Relaxed structures from a DFT study of these cases:
- the reaction O-H* + Ru(PhEt)(Et-chd) → O-Ru(PhEt)(Et-chd·H)* (Ru(PhEt)(Et-chd) = (1-ethyl-1,4-cyclohexadiene)(ethylbenzene)ruthenium) on Cu2O(100) with 5.6 bridging OH per nm² (a model of copper's native oxide)
- the reaction Ru(PhEt)(Et-chd) → Ru(PhEt)* + Et-chd (Ru(PhEt)(Et-chd) = (1-ethyl-1,4-cyclohexadiene)(ethylbenzene)ruthenium) on Cu2O(100) with 5.6 bridging OH per nm² (a model of copper's native oxide)
- the reaction O-H* + Ru(PhEt)(Et-chd) → O-Ru(Et-chd)(PhEt·H)* (Ru(PhEt)(Et-chd) = (1-ethyl-1,4-cyclohexadiene)(ethylbenzene)ruthenium) on Cu2O(100) with 5.6 bridging OH per nm² (a model of copper's native oxide)
- the reaction Ru(PhEt)(Et-chd) → C16H21Ru* + H* (by C-H scission; Ru(PhEt)(Et-chd) = (1-ethyl-1,4-cyclohexadiene)(ethylbenzene)ruthenium) on Cu2O(100) with 5.6 bridging OH per nm² (a model of copper's native oxide)
- (1-ethyl-1,4-cyclohexadiene)(ethylbenzene)ruthenium adsorbed on Cu2O(100) with 5.6 bridging OH per nm² (a model of copper's native oxide)

They can include metastable forms and reference structures, such as a clean host or a free molecule. Learned potentials proposed many of the starting structures, and made any amorphous part.

A slab (C16Cu64H38O40Ru), relaxed in r2SCAN+rVV10 with the first 56 atoms held:
159
Lattice="11.9648 0 0 0 11.9648 0 0 0 32.5" pbc="T T F"
H 2.984 0.804 6.008
H 8.967 0.816 6.012
H 5.975 3.802 6.002
H 11.955 3.81 6.005
H 2.991 6.791 6.003
H 8.97 6.787 6
H -0.001 9.783 6.015
H 5.982 9.79 6.003
O 5.976 2.989 6.521
O 11.957 2.994 6.521
O 2.989 5.976 6.522
O 8.971 5.975 6.521
O 5.98 8.975 6.521
O 11.962 8.967 6.53
O 2.984 11.954 6.526
O 8.966 11.963 6.525
Cu 1.565 0.014 7.71
Cu 4.402 0.014 7.711
Cu 7.549 0.019 7.712
Cu 10.384 0.017 7.71
Cu 1.411 3.013 7.706
Cu 4.558 3.011 7.706
Cu 7.394 3.013 7.707
Cu 10.54 3.014 7.707
Cu 1.57 6.001 7.706
Cu 4.406 5.999 7.708
Cu 7.552 5.999 7.706
Cu 10.388 6.001 7.708
Cu 1.416 8.988 7.714
Cu 4.563 8.997 7.706
Cu 7.397 8.995 7.708
Cu 10.542 8.988 7.713
O 5.975 0.001 8.656
O 2.984 2.988 8.651
O 8.967 2.99 8.653
O 5.98 5.982 8.652
O 11.962 5.983 8.652
O 2.992 8.972 8.655
O 8.968 8.971 8.656
O 11.957 11.963 8.655
Cu 2.983 1.487 9.714
Cu 5.978 1.505 9.71
Cu 8.969 1.488 9.714
Cu 11.958 1.503 9.708
Cu 2.985 4.491 9.708
Cu 5.98 4.481 9.716
Cu 8.97 4.493 9.71
Cu 11.96 4.482 9.714
Cu 2.989 7.469 9.715
Cu 5.978 7.486 9.708
Cu 8.969 7.469 9.718
Cu 11.961 7.485 9.71
Cu 2.986 10.476 9.71
Cu 5.977 10.464 9.718
Cu 8.969 10.476 9.71
Cu 11.958 10.46 9.715
O 0.004 2.99 10.783
O 6.002 2.991 10.794
O 3.009 5.977 10.789
O 8.96 5.976 10.79
O 0.02 8.971 10.795
O 5.982 8.97 10.793
O 2.963 11.962 10.792
O 8.937 11.963 10.787
Cu 1.522 2.98 11.816
Cu 10.459 6.037 11.849
Cu 4.455 0.001 11.867
Cu 4.508 2.979 11.863
Cu 7.496 3 11.869
Cu 10.478 2.983 11.854
Cu 1.519 6.037 11.862
Cu 4.5 5.973 11.868
Cu 7.488 5.973 11.887
Cu 1.516 8.983 11.871
Cu 4.501 8.981 11.883
Cu 7.477 8.952 11.865
Cu 10.493 8.965 11.868
Cu 1.474 11.909 11.872
Cu 10.416 11.91 11.873
Cu 7.441 11.96 11.855
O 2.997 2.974 12.906
O 8.997 2.996 12.935
O 5.991 5.976 12.949
O 0.001 6.128 12.897
O 8.988 8.94 12.921
O 11.922 11.842 12.918
O 5.951 11.962 12.933
O 3.007 8.995 12.954
Cu 8.847 1.382 13.814
Cu 0.102 1.492 13.76
Cu 0.082 4.53 13.776
Cu 3.05 4.558 13.837
Cu 3.021 1.414 13.883
Cu 6.008 1.574 13.88
Cu 6.023 4.403 13.895
Cu 9.059 4.59 13.86
Cu 3.065 7.41 13.881
Cu 9.036 7.394 13.905
Cu 0.118 7.627 13.943
Cu 6.002 7.551 13.891
Cu 5.983 10.384 13.876
Cu 8.868 10.498 13.876
Cu 3.041 10.569 13.907
Cu 0.1 10.344 13.958
O 0.312 3.011 14.752
O 3.096 5.969 15.043
O 8.656 11.934 15.003
O 3.065 0.018 15.107
O 6.008 2.986 15.078
O 9.077 5.98 15.091
O 5.971 8.97 15.075
O 0.204 8.979 15.201
H 3.926 0.022 15.546
H 3.948 5.951 15.499
H 6.827 2.974 15.591
H 9.922 5.984 15.559
H 1.092 8.987 15.585
H 6.789 8.983 15.588
H 9.341 0.019 15.684
H 11.934 2.99 15.665
H 9.526 3.166 15.916
H 11.063 1.187 16.033
H 1.849 3.962 16.298
H 0.594 6.006 16.517
H 8.427 2.088 16.806
C 9.43 2.559 16.824
C 10.58 1.575 16.932
H 10.199 10.352 16.905
H 2.362 1.692 17.187
C 1.633 3.731 17.334
H 0.345 11.557 17.473
C 0.657 6.057 17.61
H 2.653 6.902 17.57
H 1.362 8.108 17.663
C 1.949 2.442 17.852
C 10.588 10.327 17.927
H 11.633 6.339 17.986
C 1.68 7.122 18.009
H 11.135 9.388 18.032
C 9.714 3.388 18.055
H 9.502 4.453 18.055
C 1.019 4.701 18.146
C 10.73 0.862 18.152
C 11.493 11.532 18.204
Ru 11.754 2.765 18.315
H 9.74 10.307 18.616
H 8.669 0.81 18.978
H 1.795 7.17 19.094
C 9.688 1.166 19.213
C 1.783 2.164 19.23
H 11.951 11.417 19.193
C 9.84 2.671 19.272
C 0.725 4.353 19.495
H 2.067 1.198 19.626
C 1.157 3.113 20.054
H 0.193 5.062 20.119
H 9.982 0.715 20.164
H 9.756 3.187 20.223
H 0.97 2.897 21.098

A slab (C16Cu64H38O40Ru), relaxed in r2SCAN+rVV10 with the first 56 atoms held:
159
Lattice="11.9648 0 0 0 11.9648 0 0 0 32.5" pbc="T T F"
H 2.984 0.804 6.008
H 8.967 0.816 6.012
H 5.975 3.802 6.002
H 11.955 3.81 6.005
H 2.991 6.791 6.003
H 8.97 6.787 6
H -0.001 9.783 6.015
H 5.982 9.79 6.003
O 5.976 2.989 6.521
O 11.957 2.994 6.521
O 2.989 5.976 6.522
O 8.971 5.975 6.521
O 5.98 8.975 6.521
O 11.962 8.967 6.53
O 2.984 11.954 6.526
O 8.966 11.963 6.525
Cu 1.565 0.014 7.71
Cu 4.402 0.014 7.711
Cu 7.549 0.019 7.712
Cu 10.384 0.017 7.71
Cu 1.411 3.013 7.706
Cu 4.558 3.011 7.706
Cu 7.394 3.013 7.707
Cu 10.54 3.014 7.707
Cu 1.57 6.001 7.706
Cu 4.406 5.999 7.708
Cu 7.552 5.999 7.706
Cu 10.388 6.001 7.708
Cu 1.416 8.988 7.714
Cu 4.563 8.997 7.706
Cu 7.397 8.995 7.708
Cu 10.542 8.988 7.713
O 5.975 0.001 8.656
O 2.984 2.988 8.651
O 8.967 2.99 8.653
O 5.98 5.982 8.652
O 11.962 5.983 8.652
O 2.992 8.972 8.655
O 8.968 8.971 8.656
O 11.957 11.963 8.655
Cu 2.983 1.487 9.714
Cu 5.978 1.505 9.71
Cu 8.969 1.488 9.714
Cu 11.958 1.503 9.708
Cu 2.985 4.491 9.708
Cu 5.98 4.481 9.716
Cu 8.97 4.493 9.71
Cu 11.96 4.482 9.714
Cu 2.989 7.469 9.715
Cu 5.978 7.486 9.708
Cu 8.969 7.469 9.718
Cu 11.961 7.485 9.71
Cu 2.986 10.476 9.71
Cu 5.977 10.464 9.718
Cu 8.969 10.476 9.71
Cu 11.958 10.46 9.715
O 0.014 2.989 10.788
O 5.957 2.99 10.793
O 2.988 5.976 10.79
O 8.961 5.979 10.79
O 0.013 8.969 10.792
O 6.039 8.97 10.788
O 2.952 11.963 10.792
O 8.95 11.962 10.789
Cu 7.461 2.995 11.849
Cu 1.547 8.963 11.811
Cu 4.539 8.965 11.844
Cu 1.463 0.015 11.876
Cu 7.452 0.002 11.854
Cu 10.428 0 11.878
Cu 1.495 2.982 11.879
Cu 4.476 2.986 11.884
Cu 10.485 2.989 11.854
Cu 1.498 5.947 11.868
Cu 4.48 5.972 11.867
Cu 7.48 5.974 11.874
Cu 10.454 5.963 11.856
Cu 7.523 8.966 11.879
Cu 10.511 8.978 11.901
Cu 4.449 11.96 11.861
O 5.954 0.005 12.918
O 11.922 0.016 12.942
O 8.975 3.011 12.895
O 11.948 5.924 12.919
O 5.982 5.962 12.934
O 3.038 8.958 12.889
O 2.983 2.989 12.96
O 9.013 8.982 12.966
Cu 0.238 7.506 13.809
Cu 0.252 10.386 13.804
Cu 3.017 1.408 13.895
Cu 8.88 1.456 13.86
Cu 0.006 1.579 13.901
Cu 5.973 1.575 13.874
Cu 0.026 4.373 13.897
Cu 5.999 4.395 13.888
Cu 3.031 4.566 13.899
Cu 8.963 4.574 13.856
Cu 3.058 7.391 13.86
Cu 8.994 7.404 13.901
Cu 5.989 7.538 13.874
Cu 5.966 10.389 13.86
Cu 3.037 10.528 13.857
Cu 8.837 10.576 13.865
O 0.643 8.94 14.876
O 8.694 0.047 15.03
O 5.933 8.965 15.043
O 5.97 2.982 15.08
O 11.958 2.981 15.109
O 3.066 5.99 15.082
O 8.994 5.972 15.074
O 3.015 11.941 15.062
H 9.857 5.928 15.505
H 3.914 5.978 15.545
H 0.812 2.972 15.62
H 6.795 2.965 15.581
H 6.728 8.988 15.59
H 3.836 11.941 15.571
H 9.416 0.015 15.672
H 0.209 8.941 15.751
H 10.126 9.736 15.957
H 11.81 6.564 16.136
H 0.208 11.205 16.102
C 10.461 10.136 16.916
H 7.336 10.909 16.882
H 11.1 0.305 17.017
C 11.504 11.24 16.967
H 1.964 7.42 17.073
H 8.308 8.576 17.149
C 11.864 6.8 17.197
H 9.77 6.388 17.605
C 1.105 7.296 17.72
H 6.202 9.843 17.732
C 7.181 10.324 17.793
C 10.723 6.693 18.023
C 8.301 9.294 17.981
C 9.648 9.956 18.068
C 0.265 10.798 18.217
Ru 11.447 8.782 18.284
H 1.341 10.913 18.288
H 7.157 11.023 18.633
H 8.109 8.713 18.89
H 9.68 11.951 19.049
C 1.168 7.616 19.105
C 9.946 10.894 19.226
C 10.815 6.953 19.422
C 11.428 10.625 19.373
H 2.083 8.03 19.514
H 9.941 6.822 20.045
C 0.071 7.384 19.981
H 9.404 10.566 20.117
H 11.883 10.599 20.359
C 0.23 7.674 21.449
H 0.956 8.485 21.555
H 10.402 8.862 21.687
H 0.691 6.798 21.92
H 10.221 7.193 22.234
C 10.912 8.035 22.185
H 11.133 8.335 23.21

A slab (C16Cu64H38O40Ru), relaxed in r2SCAN+rVV10 with the first 56 atoms held:
159
Lattice="11.9648 0 0 0 11.9648 0 0 0 32.5" pbc="T T F"
H 2.984 0.804 6.008
H 8.967 0.816 6.012
H 5.975 3.802 6.002
H 11.955 3.81 6.005
H 2.991 6.791 6.003
H 8.97 6.787 6
H -0.001 9.783 6.015
H 5.982 9.79 6.003
O 5.976 2.989 6.521
O 11.957 2.994 6.521
O 2.989 5.976 6.522
O 8.971 5.975 6.521
O 5.98 8.975 6.521
O 11.962 8.967 6.53
O 2.984 11.954 6.526
O 8.966 11.963 6.525
Cu 1.565 0.014 7.71
Cu 4.402 0.014 7.711
Cu 7.549 0.019 7.712
Cu 10.384 0.017 7.71
Cu 1.411 3.013 7.706
Cu 4.558 3.011 7.706
Cu 7.394 3.013 7.707
Cu 10.54 3.014 7.707
Cu 1.57 6.001 7.706
Cu 4.406 5.999 7.708
Cu 7.552 5.999 7.706
Cu 10.388 6.001 7.708
Cu 1.416 8.988 7.714
Cu 4.563 8.997 7.706
Cu 7.397 8.995 7.708
Cu 10.542 8.988 7.713
O 5.975 0.001 8.656
O 2.984 2.988 8.651
O 8.967 2.99 8.653
O 5.98 5.982 8.652
O 11.962 5.983 8.652
O 2.992 8.972 8.655
O 8.968 8.971 8.656
O 11.957 11.963 8.655
Cu 2.983 1.487 9.714
Cu 5.978 1.505 9.71
Cu 8.969 1.488 9.714
Cu 11.958 1.503 9.708
Cu 2.985 4.491 9.708
Cu 5.98 4.481 9.716
Cu 8.97 4.493 9.71
Cu 11.96 4.482 9.714
Cu 2.989 7.469 9.715
Cu 5.978 7.486 9.708
Cu 8.969 7.469 9.718
Cu 11.961 7.485 9.71
Cu 2.986 10.476 9.71
Cu 5.977 10.464 9.718
Cu 8.969 10.476 9.71
Cu 11.958 10.46 9.715
O 5.975 2.991 10.79
O 11.963 2.989 10.788
O 2.984 5.976 10.791
O 8.938 5.979 10.791
O 5.977 8.972 10.79
O 11.951 8.97 10.794
O 3.018 11.961 10.793
O 8.98 11.962 10.788
Cu 10.483 0.003 11.847
Cu 1.473 5.961 11.842
Cu 4.507 0.014 11.876
Cu 7.507 0.016 11.881
Cu 1.493 2.96 11.858
Cu 4.494 2.971 11.873
Cu 7.463 3 11.865
Cu 10.47 3.001 11.86
Cu 4.463 5.96 11.884
Cu 7.457 5.97 11.88
Cu 10.433 5.972 11.857
Cu 1.493 8.968 11.85
Cu 4.48 8.962 11.854
Cu 7.458 8.972 11.877
Cu 10.458 8.961 11.869
Cu 1.525 11.961 11.864
O 0.017 0.015 12.913
O 6.011 0.054 12.943
O 2.993 2.929 12.926
O 8.966 3.015 12.918
O 5.964 5.953 12.949
O 11.937 5.951 12.907
O 2.989 8.957 12.922
O 8.957 8.971 12.936
Cu 2.861 4.506 13.849
Cu 2.871 7.368 13.843
Cu 0.021 7.534 13.838
Cu 0.053 10.398 13.845
Cu 9.083 10.564 13.84
Cu 2.979 1.372 13.897
Cu 9.062 1.447 13.861
Cu 0.011 1.579 13.876
Cu 5.998 1.599 13.929
Cu 5.971 4.402 13.925
Cu 11.948 4.388 13.873
Cu 8.976 4.572 13.885
Cu 8.969 7.397 13.882
Cu 5.899 7.545 13.857
Cu 2.985 10.527 13.882
Cu 5.903 10.459 13.892
O 9.132 0.021 15.027
O 2.658 5.933 14.996
O 0.062 8.965 15.009
O 5.675 8.997 14.963
O 5.93 3 15.129
O 11.921 2.983 15.079
O 8.943 5.983 15.075
O 2.931 11.929 15.095
H 9.978 0.034 15.494
H 0.896 8.941 15.496
H 0.769 2.996 15.6
H 9.752 5.986 15.604
H 3.746 11.924 15.614
H 6.729 3.02 15.67
H 3.359 5.922 15.661
H 6.157 8.956 15.811
H 4.747 7.175 16.15
H 9.328 8.814 16.12
H 7.64 10.477 16.215
H 7.102 6.56 16.665
H 3.666 9.349 16.763
H 11.06 7.326 16.978
H 1.986 7.51 16.984
C 9.682 8.966 17.148
H 10.475 9.72 17.064
C 4.914 6.848 17.18
H 4.371 5.895 17.347
C 7.546 10.304 17.281
C 6.397 6.763 17.467
H 5.73 11.456 17.478
H 1.284 9.037 17.555
C 10.282 7.667 17.666
C 2.061 8.291 17.748
H 9.516 6.893 17.753
C 3.451 8.936 17.757
C 8.55 9.54 17.955
C 6.496 10.895 18.003
C 4.531 7.961 18.137
Ru 6.541 8.671 18.508
H 3.457 9.775 18.462
H 10.754 7.786 18.643
H 1.838 7.829 18.713
C 6.746 6.55 18.823
H 7.737 6.197 19.091
C 8.496 9.44 19.367
C 6.391 10.686 19.395
C 4.887 7.722 19.491
H 4.994 5.515 19.7
C 5.605 6.427 19.812
H 9.255 8.873 19.892
H 5.541 11.08 19.939
C 7.412 9.973 20.09
H 4.416 8.297 20.284
H 5.984 6.446 20.835
H 7.356 9.85 21.164

A slab (C16Cu64H38O40Ru), relaxed in r2SCAN+rVV10 with the first 56 atoms held:
159
Lattice="11.9648 0 0 0 11.9648 0 0 0 32.5" pbc="T T F"
H 2.984 0.804 6.008
H 8.967 0.816 6.012
H 5.975 3.802 6.002
H 11.955 3.81 6.005
H 2.991 6.791 6.003
H 8.97 6.787 6
H -0.001 9.783 6.015
H 5.982 9.79 6.003
O 5.976 2.989 6.521
O 11.957 2.994 6.521
O 2.989 5.976 6.522
O 8.971 5.975 6.521
O 5.98 8.975 6.521
O 11.962 8.967 6.53
O 2.984 11.954 6.526
O 8.966 11.963 6.525
Cu 1.565 0.014 7.71
Cu 4.402 0.014 7.711
Cu 7.549 0.019 7.712
Cu 10.384 0.017 7.71
Cu 1.411 3.013 7.706
Cu 4.558 3.011 7.706
Cu 7.394 3.013 7.707
Cu 10.54 3.014 7.707
Cu 1.57 6.001 7.706
Cu 4.406 5.999 7.708
Cu 7.552 5.999 7.706
Cu 10.388 6.001 7.708
Cu 1.416 8.988 7.714
Cu 4.563 8.997 7.706
Cu 7.397 8.995 7.708
Cu 10.542 8.988 7.713
O 5.975 0.001 8.656
O 2.984 2.988 8.651
O 8.967 2.99 8.653
O 5.98 5.982 8.652
O 11.962 5.983 8.652
O 2.992 8.972 8.655
O 8.968 8.971 8.656
O 11.957 11.963 8.655
Cu 2.983 1.487 9.714
Cu 5.978 1.505 9.71
Cu 8.969 1.488 9.714
Cu 11.958 1.503 9.708
Cu 2.985 4.491 9.708
Cu 5.98 4.481 9.716
Cu 8.97 4.493 9.71
Cu 11.96 4.482 9.714
Cu 2.989 7.469 9.715
Cu 5.978 7.486 9.708
Cu 8.969 7.469 9.718
Cu 11.961 7.485 9.71
Cu 2.986 10.476 9.71
Cu 5.977 10.464 9.718
Cu 8.969 10.476 9.71
Cu 11.958 10.46 9.715
O 3.002 -0.001 10.792
O 5.939 2.989 10.791
O 11.946 2.99 10.786
O 3.002 5.978 10.786
O 9.012 5.978 10.792
O 5.984 8.971 10.793
O 11.941 8.969 10.789
O 8.978 11.961 10.793
Cu 7.444 2.983 11.845
Cu 10.44 2.983 11.841
Cu 4.526 5.987 11.812
Cu 1.518 0.003 11.873
Cu 1.451 2.966 11.888
Cu 4.454 2.952 11.88
Cu 1.524 5.971 11.874
Cu 7.513 5.982 11.853
Cu 10.503 5.986 11.872
Cu 1.468 9.015 11.855
Cu 4.49 9.017 11.867
Cu 7.474 8.96 11.875
Cu 10.468 8.961 11.885
Cu 7.491 11.945 11.874
Cu 4.497 11.957 11.867
Cu 10.474 11.95 11.865
O 2.949 2.931 12.947
O 8.943 2.976 12.908
O 0.036 5.979 12.946
O 6.007 5.987 12.898
O 8.972 8.958 12.949
O 2.969 9.095 12.907
O 5.992 11.93 12.94
O 0.016 11.951 12.928
Cu 6.048 4.387 13.819
Cu 11.772 4.377 13.826
Cu 3.212 4.541 13.785
Cu 3.149 7.528 13.825
Cu 3.101 1.399 13.94
Cu 8.964 1.398 13.857
Cu 6.05 1.549 13.871
Cu 11.808 1.546 13.875
Cu 8.957 4.555 13.859
Cu 8.966 7.382 13.893
Cu 0.036 7.571 13.867
Cu 6.026 7.552 13.871
Cu 0.017 10.392 13.892
Cu 6.032 10.361 13.899
Cu 8.985 10.533 13.891
Cu 3.086 10.611 13.927
O 3.5 6.037 14.808
O 6.111 2.981 15.042
O 11.549 2.969 15.013
O 8.916 5.958 15.07
O 6.043 8.949 15.097
O 0.026 8.975 15.078
O 8.947 11.958 15.068
O 3.171 0.016 15.165
H 6.982 2.988 15.462
H 4.043 0.005 15.579
H 9.764 0.011 15.582
H 9.72 5.945 15.605
H 6.89 8.943 15.563
H 0.863 8.984 15.561
H 0.265 3.018 15.699
H 3.203 5.968 15.734
H 2.205 3.882 15.906
H 0.984 6.066 15.869
H 5.469 5.289 16.193
H 0.841 1.172 16.716
H 11.695 5.169 16.743
C 1.767 4.287 16.821
C 0.799 5.457 16.761
H 4.818 7.515 17.112
C 5.204 5.391 17.239
H 3.113 2.009 17.274
H 5.362 3.275 17.628
C 1.23 1.063 17.733
H 1.627 0.049 17.811
C 4.818 6.639 17.752
C 2.318 2.101 18.021
C 1.783 3.507 18.011
C 1.233 6.179 18.016
C 5.144 4.244 18.061
H 1.218 7.264 18.058
Ru 3.132 5.185 18.236
H 0.395 1.16 18.432
H 11.709 3.804 18.844
H 2.767 1.89 18.999
C 0.81 3.957 19.088
C 4.429 6.731 19.118
C 1.238 5.405 19.205
C 4.837 4.358 19.448
H 4.095 7.682 19.516
H 1.012 3.419 20.018
C 4.504 5.612 19.997
H 4.843 3.472 20.069
H 1.246 5.892 20.175
C 4.165 5.797 21.452
H 3.437 6.609 21.527
H 2.774 4.149 21.616
H 5.065 6.154 21.968
H 4.383 3.777 22.238
C 3.628 4.559 22.157
H 3.307 4.807 23.17

A slab (C16Cu64H38O40Ru), relaxed in r2SCAN+rVV10 with the first 56 atoms held:
159
Lattice="11.9648 0 0 0 11.9648 0 0 0 32.5" pbc="T T F"
H 2.984 0.804 6.008
H 8.967 0.816 6.012
H 5.975 3.802 6.002
H 11.955 3.81 6.005
H 2.991 6.791 6.003
H 8.97 6.787 6
H -0.001 9.783 6.015
H 5.982 9.79 6.003
O 5.976 2.989 6.521
O 11.957 2.994 6.521
O 2.989 5.976 6.522
O 8.971 5.975 6.521
O 5.98 8.975 6.521
O 11.962 8.967 6.53
O 2.984 11.954 6.526
O 8.966 11.963 6.525
Cu 1.565 0.014 7.71
Cu 4.402 0.014 7.711
Cu 7.549 0.019 7.712
Cu 10.384 0.017 7.71
Cu 1.411 3.013 7.706
Cu 4.558 3.011 7.706
Cu 7.394 3.013 7.707
Cu 10.54 3.014 7.707
Cu 1.57 6.001 7.706
Cu 4.406 5.999 7.708
Cu 7.552 5.999 7.706
Cu 10.388 6.001 7.708
Cu 1.416 8.988 7.714
Cu 4.563 8.997 7.706
Cu 7.397 8.995 7.708
Cu 10.542 8.988 7.713
O 5.975 0.001 8.656
O 2.984 2.988 8.651
O 8.967 2.99 8.653
O 5.98 5.982 8.652
O 11.962 5.983 8.652
O 2.992 8.972 8.655
O 8.968 8.971 8.656
O 11.957 11.963 8.655
Cu 2.983 1.487 9.714
Cu 5.978 1.505 9.71
Cu 8.969 1.488 9.714
Cu 11.958 1.503 9.708
Cu 2.985 4.491 9.708
Cu 5.98 4.481 9.716
Cu 8.97 4.493 9.71
Cu 11.96 4.482 9.714
Cu 2.989 7.469 9.715
Cu 5.978 7.486 9.708
Cu 8.969 7.469 9.718
Cu 11.961 7.485 9.71
Cu 2.986 10.476 9.71
Cu 5.977 10.464 9.718
Cu 8.969 10.476 9.71
Cu 11.958 10.46 9.715
O 0.01 2.991 10.785
O 6.004 2.99 10.791
O 3.017 5.976 10.786
O 8.987 5.976 10.792
O 0.011 8.971 10.798
O 5.963 8.971 10.793
O 2.971 11.962 10.791
O 8.898 11.962 10.787
Cu 1.529 2.979 11.817
Cu 1.465 11.913 11.848
Cu 4.515 2.964 11.865
Cu 7.496 2.999 11.868
Cu 10.48 2.988 11.851
Cu 1.537 6.045 11.87
Cu 4.512 5.969 11.859
Cu 7.509 5.968 11.88
Cu 10.487 6.035 11.851
Cu 7.454 8.946 11.869
Cu 1.497 8.98 11.886
Cu 4.483 8.982 11.886
Cu 10.471 8.961 11.858
Cu 10.39 11.922 11.853
Cu 4.438 11.96 11.898
Cu 7.41 11.957 11.87
O 3.007 2.951 12.907
O 8.998 2.998 12.932
O 6.008 5.968 12.932
O 0.026 6.143 12.909
O 8.965 8.92 12.92
O 11.904 11.865 12.885
O 2.991 8.985 12.962
O 5.931 11.957 12.965
Cu 8.859 1.377 13.804
Cu 0.055 1.509 13.751
Cu 0.078 4.54 13.782
Cu 3.077 4.537 13.829
Cu 2.893 1.396 13.883
Cu 6.01 1.57 13.904
Cu 6.04 4.403 13.891
Cu 9.064 4.589 13.86
Cu 3.078 7.401 13.884
Cu 9.054 7.379 13.914
Cu 6.004 7.535 13.885
Cu 11.954 7.654 13.946
Cu 5.966 10.377 13.896
Cu 11.915 10.367 13.938
Cu 8.889 10.482 13.877
Cu 2.908 10.551 13.918
O 0.27 3.018 14.763
O 3.125 5.949 15.027
O 8.706 11.926 14.999
O 2.822 0.003 15.104
O 6.018 2.996 15.081
O 9.118 5.968 15.108
O 5.954 8.948 15.07
O 0 9.016 15.2
H 3.975 5.939 15.487
H 9.985 5.947 15.535
H 1.946 11.957 15.512
H 6.831 2.981 15.603
H 6.757 8.965 15.605
H 9.41 0.029 15.658
H 11.906 3.002 15.68
H 11.136 9.013 15.696
H 9.55 3.096 15.91
H 11.112 1.144 16.086
H 1.938 3.843 16.299
H 0.697 5.887 16.291
H 8.461 2.03 16.824
C 9.457 2.513 16.834
C 10.62 1.548 16.975
H 10.127 10.396 17.09
H 1.393 8.058 17.207
C 1.687 3.7 17.343
H 2.478 1.681 17.404
C 0.671 6.024 17.378
H 2.658 6.872 17.525
H 0.372 11.539 17.546
H 11.612 6.303 17.654
C 1.631 7.15 17.764
C 1.998 2.466 17.978
C 9.726 3.378 18.043
H 9.507 4.441 18.013
C 1.021 4.722 18.041
H 11.185 9.397 18.107
C 10.62 10.332 18.067
C 10.773 0.87 18.216
Ru 11.774 2.786 18.334
C 11.534 11.54 18.294
H 1.576 7.366 18.834
H 9.833 10.285 18.822
H 8.709 0.814 19.033
C 9.721 1.19 19.263
C 9.854 2.697 19.28
H 0.05 11.445 19.273
C 1.78 2.3 19.369
C 0.679 4.481 19.404
H 2.073 1.38 19.86
H 0.112 5.23 19.946
C 1.117 3.308 20.084
H 10.017 0.77 20.228
H 9.762 3.239 20.216
H 0.895 3.179 21.136

A slab (Cu64H16O40), relaxed in r2SCAN+rVV10 with the first 56 atoms held:
120
Lattice="11.9648 0 0 0 11.9648 0 0 0 32.5" pbc="T T F"
H 2.984 0.804 6.008
H 8.967 0.816 6.012
H 5.975 3.802 6.002
H 11.955 3.81 6.005
H 2.991 6.791 6.003
H 8.97 6.787 6
H -0.001 9.783 6.015
H 5.982 9.79 6.003
O 5.976 2.989 6.521
O 11.957 2.994 6.521
O 2.989 5.976 6.522
O 8.971 5.975 6.521
O 5.98 8.975 6.521
O 11.962 8.967 6.53
O 2.984 11.954 6.526
O 8.966 11.963 6.525
Cu 1.565 0.014 7.71
Cu 4.402 0.014 7.711
Cu 7.549 0.019 7.712
Cu 10.384 0.017 7.71
Cu 1.411 3.013 7.706
Cu 4.558 3.011 7.706
Cu 7.394 3.013 7.707
Cu 10.54 3.014 7.707
Cu 1.57 6.001 7.706
Cu 4.406 5.999 7.708
Cu 7.552 5.999 7.706
Cu 10.388 6.001 7.708
Cu 1.416 8.988 7.714
Cu 4.563 8.997 7.706
Cu 7.397 8.995 7.708
Cu 10.542 8.988 7.713
O 5.975 0.001 8.656
O 2.984 2.988 8.651
O 8.967 2.99 8.653
O 5.98 5.982 8.652
O 11.962 5.983 8.652
O 2.992 8.972 8.655
O 8.968 8.971 8.656
O 11.957 11.963 8.655
Cu 2.983 1.487 9.714
Cu 5.978 1.505 9.71
Cu 8.969 1.488 9.714
Cu 11.958 1.503 9.708
Cu 2.985 4.491 9.708
Cu 5.98 4.481 9.716
Cu 8.97 4.493 9.71
Cu 11.96 4.482 9.714
Cu 2.989 7.469 9.715
Cu 5.978 7.486 9.708
Cu 8.969 7.469 9.718
Cu 11.961 7.485 9.71
Cu 2.986 10.476 9.71
Cu 5.977 10.464 9.718
Cu 8.969 10.476 9.71
Cu 11.958 10.46 9.715
O 0.001 2.99 10.787
O 5.979 2.99 10.791
O 2.986 5.977 10.789
O 8.973 5.978 10.792
O 5.987 8.971 10.791
O 11.946 8.97 10.793
O 2.981 11.962 10.791
O 8.968 11.962 10.79
Cu 4.48 0.005 11.856
Cu 1.492 2.985 11.862
Cu 4.491 2.988 11.869
Cu 7.476 2.986 11.858
Cu 10.479 2.985 11.864
Cu 1.498 5.977 11.867
Cu 4.483 5.969 11.856
Cu 7.485 5.977 11.871
Cu 10.465 5.977 11.867
Cu 1.475 8.967 11.865
Cu 4.486 8.968 11.854
Cu 7.469 8.969 11.878
Cu 10.461 8.967 11.878
Cu 1.493 11.956 11.869
Cu 7.481 11.96 11.87
Cu 10.458 11.954 11.868
O 5.978 0.007 12.923
O 2.989 2.988 12.928
O 8.977 2.978 12.919
O 0.001 5.978 12.931
O 5.98 5.968 12.925
O 2.983 8.966 12.917
O 8.964 8.969 12.946
O 11.959 11.953 12.931
Cu 3 1.408 13.864
Cu 8.978 1.414 13.877
Cu 0.01 1.563 13.873
Cu 6.002 1.576 13.875
Cu 0.017 4.402 13.874
Cu 6.007 4.4 13.877
Cu 8.98 4.547 13.87
Cu 2.992 4.566 13.867
Cu 3.016 7.396 13.873
Cu 8.969 7.392 13.883
Cu 0.018 7.55 13.877
Cu 5.948 7.544 13.867
Cu 0.011 10.381 13.878
Cu 5.95 10.395 13.863
Cu 3.019 10.537 13.87
Cu 8.965 10.543 13.888
O 5.95 8.971 15.042
O 8.918 0.003 15.063
O 5.972 2.987 15.069
O 11.951 2.983 15.057
O 2.993 5.979 15.063
O 8.931 5.962 15.052
O 0.003 8.965 15.065
O 2.997 11.957 15.057
H 5.119 8.973 15.533
H 3.821 0.02 15.56
H 0.796 2.98 15.582
H 6.783 2.985 15.592
H 3.819 5.947 15.563
H 9.723 5.967 15.603
H 0.822 8.968 15.576
H 9.708 11.961 15.617
